Relaxed structures from a DFT study of interstitial Cu at the threading edge (a-type) dislocation in GaN (P63mc)

They can include metastable forms and reference structures, such as a clean host or a free molecule. Learned potentials proposed many of the starting structures, and made any amorphous part.

The defect in the dipole's cell (CuGa340N340, charge +1), relaxed in r2SCAN:
681
Lattice="27.1054 0 -0.0001 1.511 27.6512 -0.0001 0 0 10.3674" pbc="T T T"
Ga 17.974 9.804 0.003
Ga 21.074 9.773 0.002
Ga 14.91 9.939 0.001
Ga 24.165 9.854 0.001
Ga 11.894 10.124 0
Ga 19.518 12.542 0.007
Ga 22.578 12.567 0.005
Ga 16.494 12.688 0.005
Ga 25.586 12.77 0
Ga 13.497 12.887 0.002
Ga 10.524 13.117 0
Ga 21.036 15.258 0.007
Ga 18.048 15.417 0.01
Ga 24.016 15.472 0.004
Ga 15.07 15.652 0.006
Ga 26.981 15.767 -0.001
Ga 12.073 15.854 0.005
Ga 2.895 15.971 0
Ga 9.042 16.008 0.002
Ga 5.967 16.051 -0.001
Ga 19.643 18.098 0.006
Ga 22.413 18.127 0.002
Ga 16.716 18.404 0.011
Ga 25.336 18.479 0.002
Ga 13.686 18.595 0.01
Ga 1.276 18.681 0.001
Ga 10.614 18.74 0.005
Ga 4.379 18.793 0
Ga 7.503 18.811 0.002
Ga 15.546 21.279 0.008
Ga 12.321 21.443 0.004
Ga 9.11 21.54 0.001
Ga 14.12 24.08 0.001
Ga 10.797 24.229 0.001
Ga 15.931 26.666 0.004
Ga 12.546 26.843 0.002
N 2.094 7.367 1.949
N 5.212 7.798 1.948
N 6.78 7.806 1.949
N 17.978 9.815 1.947
N 21.077 9.782 1.946
N 24.169 9.864 1.944
N 14.907 9.951 1.948
N 11.878 10.138 1.945
N 27.208 10.062 1.941
N 3.035 10.379 1.921
N 8.943 10.415 1.922
N 5.988 10.649 1.897
N 19.525 12.563 1.942
N 22.57 12.589 1.94
N 16.503 12.703 1.946
N 25.575 12.787 1.94
N 13.506 12.905 1.947
N 1.433 13.069 1.935
N 10.531 13.129 1.938
N 4.436 13.292 1.927
N 7.525 13.311 1.928
N 21.033 15.3 1.93
N 18.048 15.432 1.943
N 24.009 15.494 1.937
N 15.074 15.666 1.949
N 26.971 15.782 1.94
N 12.082 15.871 1.946
N 2.884 15.988 1.937
N 9.054 16.026 1.941
N 5.967 16.066 1.938
N 19.58 18.122 1.931
N 22.456 18.166 1.927
N 16.667 18.399 1.949
N 25.366 18.491 1.939
N 1.287 18.692 1.941
N 4.383 18.799 1.943
N 7.506 18.818 1.946
N 10.613 18.752 1.948
N 18.448 21.07 1.934
N 23.528 21.169 1.931
N 26.614 21.346 1.944
N 2.694 21.486 1.948
N 21.339 23.734 1.89
N 24.681 23.937 1.945
N 19.526 1.525 1.959
N 16.198 1.577 1.963
N 22.872 1.585 1.958
N 12.818 1.745 1.963
N 26.265 1.74 1.958
N 2.568 1.919 1.963
N 9.422 1.928 1.966
N 5.998 2.092 1.971
N 17.885 4.274 1.957
N 21.167 4.264 1.956
N 24.479 4.342 1.956
N 14.591 4.365 1.959
N 0.737 4.504 1.959
N 11.245 4.533 1.962
N 4.172 4.713 1.969
N 7.82 4.727 1.97
N 19.525 7.009 1.952
N 22.734 7.033 1.951
N 16.325 7.071 1.953
N 13.124 7.208 1.955
N 25.957 7.151 1.951
N 9.894 7.409 1.951
N 13.669 18.608 1.953
N 15.433 21.29 1.962
N 12.287 21.447 1.956
N 9.103 21.538 1.954
N 5.901 21.552 1.951
N 17.399 23.894 1.963
N 14.089 24.071 1.962
N 28 24.096 1.953
N 4.214 24.231 1.956
N 10.792 24.216 1.961
N 7.506 24.273 1.959
N 19.359 26.431 1.968
N 22.748 26.48 1.963
N 15.931 26.637 1.969
N 26.172 26.66 1.957
N 2.459 26.826 1.959
N 12.547 26.819 1.965
N 5.837 26.975 1.963
N 9.179 26.973 1.965
Cu 20.927 21.928 2.053
Ga 17.857 0.665 2.585
Ga 21.21 0.688 2.584
Ga 14.468 0.831 2.592
Ga 24.605 0.844 2.587
Ga 0.901 1.013 2.589
Ga 11.081 1.01 2.593
Ga 4.314 1.178 2.588
Ga 7.68 1.178 2.59
Ga 16.221 3.433 2.589
Ga 19.524 3.379 2.587
Ga 22.839 3.432 2.587
Ga 12.882 3.589 2.59
Ga 26.195 3.577 2.588
Ga 2.489 3.759 2.593
Ga 9.499 3.772 2.595
Ga 5.997 3.972 2.594
Ga 17.911 6.12 2.59
Ga 21.137 6.108 2.589
Ga 14.688 6.212 2.59
Ga 24.377 6.183 2.589
Ga 0.532 6.34 2.588
Ga 11.45 6.376 2.589
Ga 3.82 6.536 2.589
Ga 8.175 6.554 2.591
Ga 19.52 8.847 2.595
Ga 16.402 8.912 2.595
Ga 22.65 8.87 2.594
Ga 25.757 8.986 2.594
Ga 13.324 9.052 2.595
Ga 1.699 9.192 2.594
Ga 10.29 9.241 2.595
Ga 4.61 9.553 2.586
Ga 7.377 9.568 2.587
Ga 17.978 11.644 2.598
Ga 21.057 11.607 2.597
Ga 24.13 11.693 2.595
Ga 14.943 11.792 2.596
Ga 27.148 11.902 2.591
Ga 11.941 11.987 2.593
Ga 3.006 12.197 2.589
Ga 8.97 12.234 2.591
Ga 5.986 12.403 2.589
Ga 19.509 14.372 2.601
Ga 22.573 14.399 2.598
Ga 16.495 14.531 2.599
Ga 25.576 14.615 2.591
Ga 13.512 14.748 2.596
Ga 1.437 14.896 2.59
Ga 10.521 14.959 2.593
Ga 4.445 15.094 2.592
Ga 7.503 15.113 2.593
Ga 21.034 17.078 2.597
Ga 18.048 17.238 2.603
Ga 24.006 17.305 2.593
Ga 15.1 17.5 2.602
Ga 26.944 17.612 2.591
Ga 12.096 17.704 2.597
Ga 2.865 17.808 2.591
Ga 9.043 17.848 2.594
Ga 5.95 17.885 2.592
Ga 19.817 19.894 2.571
Ga 22.198 19.951 2.553
Ga 16.863 20.196 2.616
Ga 25.139 20.302 2.588
Ga 13.805 20.437 2.597
Ga 1.145 20.514 2.585
Ga 4.317 20.625 2.588
Ga 7.499 20.646 2.59
Ga 10.669 20.58 2.593
Ga 23.132 22.991 2.607
Ga 15.657 23.113 2.6
Ga 26.395 23.166 2.583
Ga 2.591 23.315 2.585
Ga 12.396 23.278 2.593
Ga 5.871 23.385 2.588
Ga 9.133 23.372 2.59
Ga 21.072 25.561 2.584
Ga 17.582 25.731 2.598
Ga 24.518 25.765 2.58
Ga 14.188 25.905 2.595
Ga 27.912 25.926 2.586
Ga 4.18 26.07 2.587
Ga 7.507 26.116 2.589
Ga 10.828 26.057 2.592
Ga 18.757 22.804 2.718
N 24.597 0.862 4.55
N 16.222 3.448 4.55
N 19.523 3.391 4.548
N 22.834 3.446 4.548
N 26.183 3.592 4.548
N 17.915 6.123 4.544
N 21.13 6.113 4.543
N 14.713 6.212 4.543
N 24.351 6.186 4.541
N 0.449 6.33 4.537
N 11.535 6.362 4.54
N 3.561 6.493 4.518
N 8.438 6.51 4.519
N 19.517 8.842 4.539
N 16.405 8.902 4.539
N 22.643 8.865 4.537
N 13.342 9.037 4.537
N 25.74 8.974 4.533
N 1.66 9.171 4.528
N 10.332 9.219 4.532
N 4.538 9.539 4.498
N 7.452 9.553 4.499
N 17.968 11.63 4.537
N 21.056 11.597 4.536
N 24.138 11.678 4.533
N 14.937 11.777 4.538
N 27.154 11.886 4.531
N 11.939 11.97 4.537
N 3.001 12.193 4.52
N 8.976 12.229 4.523
N 5.987 12.369 4.509
N 19.498 14.35 4.531
N 22.585 14.375 4.528
N 16.49 14.523 4.537
N 25.584 14.604 4.529
N 13.51 14.736 4.54
N 1.442 14.889 4.529
N 10.517 14.95 4.534
N 4.451 15.079 4.525
N 7.496 15.098 4.527
N 21.034 17.016 4.511
N 18.077 17.243 4.53
N 23.983 17.299 4.52
N 15.134 17.504 4.546
N 26.921 17.61 4.534
N 12.108 17.698 4.543
N 2.857 17.802 4.534
N 9.043 17.841 4.538
N 5.947 17.88 4.535
N 20.227 19.85 4.548
N 21.804 19.872 4.536
N 24.951 20.303 4.541
N 28.19 20.518 4.543
N 4.298 20.63 4.543
N 7.499 20.65 4.545
N 10.691 20.582 4.549
N 2.571 23.329 4.548
N 5.867 23.399 4.549
N 24.491 25.763 4.548
N 17.85 0.686 4.552
N 21.205 0.698 4.552
N 14.471 0.85 4.555
N 0.895 1.036 4.553
N 11.085 1.029 4.557
N 4.317 1.209 4.559
N 7.677 1.207 4.561
N 12.891 3.601 4.551
N 2.474 3.772 4.557
N 9.514 3.781 4.559
N 5.998 4.03 4.571
N 17.098 20.233 4.565
N 13.882 20.44 4.556
N 19.132 22.922 4.6
N 22.914 22.966 4.565
N 15.75 23.121 4.568
N 26.329 23.171 4.551
N 12.423 23.288 4.558
N 9.139 23.383 4.552
N 21.04 25.568 4.555
N 17.593 25.734 4.563
N 14.199 25.917 4.56
N 27.899 25.945 4.55
N 4.178 26.094 4.553
N 7.507 26.135 4.554
N 10.83 26.077 4.558
Ga 4.885 7.716 5.083
Ga 7.111 7.728 5.084
Ga 16.191 1.61 5.18
Ga 19.526 1.551 5.177
Ga 22.871 1.609 5.177
Ga 12.817 1.772 5.183
Ga 26.26 1.765 5.179
Ga 2.563 1.943 5.18
Ga 9.425 1.95 5.182
Ga 5.997 2.127 5.178
Ga 17.885 4.29 5.178
Ga 21.166 4.281 5.177
Ga 14.595 4.382 5.178
Ga 24.471 4.359 5.176
Ga 0.717 4.517 5.174
Ga 11.264 4.545 5.176
Ga 4.125 4.74 5.181
Ga 7.867 4.754 5.183
Ga 19.524 7.012 5.181
Ga 22.721 7.037 5.179
Ga 16.336 7.072 5.18
Ga 13.168 7.206 5.178
Ga 25.913 7.151 5.177
Ga 1.947 7.357 5.177
Ga 10.043 7.398 5.178
Ga 17.974 9.803 5.186
Ga 21.074 9.773 5.186
Ga 14.91 9.938 5.185
Ga 24.165 9.853 5.185
Ga 27.194 10.049 5.182
Ga 11.894 10.124 5.184
Ga 3.013 10.376 5.176
Ga 8.967 10.411 5.178
Ga 5.99 10.572 5.165
Ga 19.517 12.54 5.192
Ga 22.579 12.566 5.19
Ga 16.493 12.686 5.189
Ga 25.587 12.769 5.184
Ga 13.497 12.886 5.187
Ga 1.443 13.057 5.181
Ga 10.523 13.117 5.184
Ga 4.451 13.263 5.18
Ga 7.512 13.282 5.181
Ga 21.036 15.251 5.197
Ga 18.046 15.413 5.195
Ga 24.017 15.47 5.189
Ga 15.069 15.65 5.193
Ga 26.981 15.767 5.184
Ga 12.072 15.853 5.189
Ga 2.895 15.971 5.184
Ga 9.042 16.008 5.186
Ga 5.967 16.051 5.183
Ga 19.638 18.074 5.211
Ga 22.413 18.108 5.202
Ga 16.712 18.395 5.209
Ga 25.334 18.475 5.192
Ga 13.684 18.594 5.196
Ga 1.275 18.681 5.185
Ga 10.613 18.74 5.19
Ga 4.378 18.792 5.184
Ga 7.502 18.811 5.186
Ga 18.804 21.088 5.229
Ga 23.245 21.141 5.182
Ga 15.539 21.279 5.201
Ga 26.523 21.335 5.181
Ga 12.318 21.443 5.191
Ga 2.666 21.489 5.181
Ga 9.109 21.54 5.186
Ga 5.893 21.557 5.183
Ga 21.056 23.703 5.175
Ga 17.467 23.913 5.234
Ga 24.597 23.933 5.195
Ga 14.113 24.08 5.195
Ga 27.976 24.109 5.181
Ga 4.208 24.248 5.181
Ga 10.795 24.229 5.187
Ga 7.505 24.287 5.183
Ga 19.342 26.488 5.177
Ga 22.742 26.499 5.172
Ga 15.927 26.668 5.188
Ga 26.163 26.68 5.179
Ga 12.544 26.843 5.186
Ga 2.457 26.852 5.18
Ga 5.84 27 5.18
Ga 9.173 26.997 5.182
N 19.525 1.526 7.142
N 16.195 1.582 7.146
N 22.866 1.577 7.142
N 12.819 1.744 7.147
N 26.26 1.734 7.143
N 2.567 1.916 7.147
N 9.423 1.926 7.15
N 17.885 4.274 7.14
N 21.167 4.263 7.139
N 24.477 4.339 7.14
N 14.59 4.367 7.143
N 0.735 4.501 7.143
N 11.245 4.533 7.146
N 19.526 7.008 7.136
N 22.734 7.033 7.135
N 16.325 7.071 7.137
N 25.956 7.149 7.135
N 13.123 7.208 7.138
N 2.094 7.366 7.133
N 9.894 7.41 7.135
N 5.212 7.797 7.132
N 6.78 7.806 7.133
N 17.977 9.815 7.131
N 21.077 9.781 7.13
N 24.169 9.863 7.128
N 14.907 9.951 7.132
N 11.878 10.14 7.129
N 27.209 10.06 7.124
N 3.035 10.378 7.104
N 8.943 10.415 7.106
N 5.988 10.649 7.081
N 19.524 12.562 7.126
N 22.57 12.587 7.124
N 16.502 12.703 7.13
N 25.578 12.782 7.123
N 13.507 12.909 7.131
N 1.434 13.069 7.119
N 10.532 13.131 7.122
N 4.437 13.293 7.111
N 7.526 13.311 7.112
N 21.033 15.299 7.117
N 18.044 15.429 7.128
N 24.017 15.482 7.12
N 15.078 15.677 7.135
N 26.971 15.784 7.124
N 12.084 15.874 7.13
N 2.884 15.989 7.121
N 9.055 16.027 7.125
N 5.968 16.067 7.122
N 19.567 18.113 7.117
N 22.48 18.138 7.108
N 16.683 18.43 7.142
N 25.364 18.497 7.126
N 13.676 18.614 7.136
N 1.286 18.694 7.125
N 4.383 18.8 7.127
N 7.507 18.819 7.129
N 10.617 18.753 7.133
N 18.574 21.145 7.143
N 23.472 21.166 7.105
N 15.474 21.294 7.147
N 26.591 21.342 7.129
N 12.304 21.445 7.142
N 2.685 21.485 7.133
N 9.109 21.537 7.138
N 5.9 21.552 7.135
N 21.035 23.632 7.15
N 24.589 23.908 7.148
N 27.975 24.088 7.14
N 4.207 24.228 7.141
N 10.801 24.212 7.147
N 7.508 24.271 7.143
N 19.348 26.454 7.147
N 22.728 26.461 7.14
N 26.157 26.645 7.142
N 2.454 26.821 7.143
N 12.551 26.815 7.149
N 5.836 26.973 7.147
N 9.18 26.971 7.149
N 5.998 2.091 7.155
N 4.171 4.711 7.152
N 7.82 4.726 7.154
N 17.494 23.883 7.181
N 14.123 24.062 7.154
N 15.936 26.635 7.152
Ga 19.91 19.934 7.707
Ga 22.139 19.964 7.689
Ga 22.946 22.934 7.749
Ga 21.041 25.557 7.746
Ga 17.854 0.673 7.771
Ga 21.203 0.678 7.766
Ga 14.47 0.83 7.776
Ga 24.598 0.834 7.77
Ga 0.898 1.009 7.773
Ga 11.082 1.007 7.777
Ga 4.313 1.177 7.772
Ga 7.681 1.177 7.773
Ga 16.22 3.436 7.773
Ga 19.524 3.38 7.771
Ga 22.837 3.428 7.77
Ga 12.882 3.589 7.774
Ga 26.193 3.573 7.771
Ga 2.488 3.758 7.777
Ga 9.499 3.771 7.778
Ga 5.997 3.971 7.778
Ga 17.911 6.12 7.774
Ga 21.137 6.107 7.773
Ga 14.688 6.213 7.774
Ga 24.377 6.181 7.772
Ga 0.532 6.338 7.771
Ga 11.45 6.376 7.773
Ga 3.82 6.535 7.773
Ga 8.175 6.553 7.775
Ga 19.52 8.847 7.778
Ga 16.402 8.912 7.779
Ga 22.65 8.87 7.777
Ga 25.758 8.985 7.777
Ga 13.324 9.052 7.779
Ga 1.7 9.19 7.777
Ga 10.29 9.242 7.779
Ga 4.61 9.553 7.77
Ga 7.377 9.568 7.77
Ga 17.978 11.644 7.782
Ga 21.057 11.607 7.78
Ga 24.131 11.692 7.778
Ga 14.943 11.792 7.78
Ga 27.15 11.899 7.774
Ga 11.942 11.99 7.777
Ga 3.006 12.197 7.773
Ga 8.97 12.235 7.774
Ga 5.986 12.404 7.773
Ga 19.509 14.374 7.784
Ga 22.574 14.399 7.781
Ga 16.494 14.531 7.783
Ga 25.58 14.61 7.775
Ga 13.516 14.754 7.779
Ga 1.438 14.897 7.774
Ga 10.523 14.961 7.777
Ga 4.445 15.095 7.775
Ga 7.504 15.114 7.776
Ga 21.035 17.089 7.776
Ga 18.05 17.241 7.788
Ga 24.013 17.295 7.778
Ga 15.115 17.518 7.785
Ga 26.942 17.617 7.775
Ga 12.103 17.709 7.78
Ga 2.864 17.81 7.775
Ga 9.046 17.849 7.777
Ga 5.951 17.886 7.775
Ga 16.957 20.251 7.785
Ga 25.097 20.312 7.766
Ga 13.837 20.444 7.779
Ga 1.13 20.516 7.768
Ga 4.313 20.626 7.771
Ga 7.501 20.646 7.774
Ga 10.679 20.582 7.776
Ga 19.151 22.915 7.785
Ga 15.735 23.114 7.785
Ga 26.35 23.159 7.763
Ga 2.579 23.313 7.768
Ga 12.416 23.276 7.776
Ga 5.869 23.385 7.771
Ga 9.138 23.371 7.774
Ga 17.592 25.727 7.782
Ga 24.493 25.744 7.767
Ga 14.196 25.9 7.779
Ga 27.903 25.92 7.769
Ga 4.177 26.068 7.771
Ga 7.507 26.115 7.773
Ga 10.832 26.055 7.775
N 17.851 0.689 9.74
N 21.208 0.705 9.733
N 14.472 0.849 9.739
N 24.597 0.863 9.732
N 0.896 1.037 9.736
N 11.085 1.029 9.741
N 4.317 1.209 9.742
N 7.677 1.206 9.744
N 16.221 3.448 9.734
N 19.523 3.393 9.732
N 22.835 3.448 9.731
N 12.891 3.601 9.735
N 26.183 3.593 9.732
N 2.474 3.772 9.74
N 9.514 3.781 9.742
N 17.915 6.124 9.727
N 21.13 6.114 9.726
N 14.713 6.212 9.727
N 24.351 6.187 9.724
N 0.449 6.33 9.721
N 11.536 6.362 9.723
N 3.561 6.494 9.701
N 8.438 6.51 9.703
N 19.517 8.842 9.723
N 16.405 8.903 9.722
N 22.643 8.866 9.721
N 13.342 9.037 9.721
N 25.74 8.974 9.717
N 1.66 9.172 9.712
N 10.332 9.219 9.715
N 4.538 9.539 9.682
N 7.452 9.553 9.683
N 17.969 11.631 9.721
N 21.056 11.597 9.719
N 24.138 11.679 9.716
N 14.938 11.778 9.722
N 27.153 11.887 9.715
N 11.94 11.971 9.72
N 3.001 12.193 9.704
N 8.976 12.229 9.706
N 5.987 12.369 9.693
N 19.499 14.352 9.715
N 22.585 14.377 9.712
N 16.492 14.524 9.722
N 25.584 14.604 9.715
N 13.511 14.738 9.723
N 1.442 14.889 9.712
N 10.518 14.95 9.718
N 4.451 15.08 9.709
N 7.497 15.098 9.711
N 21.036 17.023 9.695
N 18.082 17.247 9.719
N 23.984 17.301 9.71
N 15.136 17.508 9.729
N 26.923 17.611 9.717
N 12.11 17.699 9.727
N 2.858 17.803 9.717
N 9.043 17.841 9.722
N 5.947 17.88 9.718
N 21.814 19.889 9.748
N 17.108 20.244 9.738
N 24.953 20.307 9.723
N 13.887 20.441 9.738
N 28.191 20.518 9.725
N 4.299 20.63 9.726
N 7.5 20.65 9.728
N 10.693 20.583 9.732
N 22.917 22.96 9.708
N 26.331 23.171 9.728
N 2.571 23.329 9.73
N 12.427 23.288 9.74
N 5.867 23.399 9.732
N 9.141 23.383 9.735
N 21.049 25.598 9.72
N 24.49 25.768 9.733
N 14.203 25.918 9.744
N 27.899 25.946 9.733
N 4.178 26.094 9.736
N 7.508 26.135 9.737
N 10.831 26.077 9.741
N 5.998 4.03 9.754
N 20.239 19.869 9.755
N 19.208 22.943 9.766
N 15.763 23.121 9.751
N 17.601 25.739 9.751
Ga 4.885 7.716 10.267
Ga 7.111 7.728 10.268
Ga 5.99 10.572 10.348
Ga 21.114 23.736 10.303
Ga 24.598 23.93 10.345
Ga 16.191 1.61 10.364
Ga 19.527 1.553 10.36
Ga 22.873 1.613 10.36
Ga 12.818 1.771 10.366
Ga 26.261 1.766 10.362
Ga 2.563 1.943 10.363
Ga 9.426 1.95 10.366
Ga 5.998 2.127 10.362
Ga 17.885 4.29 10.362
Ga 21.166 4.282 10.361
Ga 14.595 4.382 10.362
Ga 24.472 4.361 10.359
Ga 0.717 4.517 10.358
Ga 11.264 4.545 10.359
Ga 4.125 4.741 10.365
Ga 7.867 4.754 10.366
Ga 19.524 7.013 10.364
Ga 22.722 7.038 10.363
Ga 16.336 7.072 10.364
Ga 13.168 7.206 10.361
Ga 25.913 7.152 10.36
Ga 1.947 7.358 10.36
Ga 10.043 7.398 10.361
Ga 27.194 10.05 10.366
Ga 3.013 10.376 10.36
Ga 8.968 10.411 10.361
Ga 1.443 13.058 10.364
Ga 4.451 13.263 10.364
Ga 7.512 13.282 10.365
Ga 18.812 21.111 10.365
Ga 23.248 21.143 10.358
Ga 26.525 21.336 10.361
Ga 2.667 21.489 10.363
Ga 5.894 21.557 10.366
Ga 17.504 23.897 10.356
Ga 27.977 24.11 10.36
Ga 4.209 24.248 10.363
Ga 7.506 24.287 10.366
Ga 19.351 26.488 10.362
Ga 22.744 26.51 10.359
Ga 26.165 26.682 10.361
Ga 2.457 26.853 10.363
Ga 5.84 27 10.364
Ga 9.174 26.997 10.366
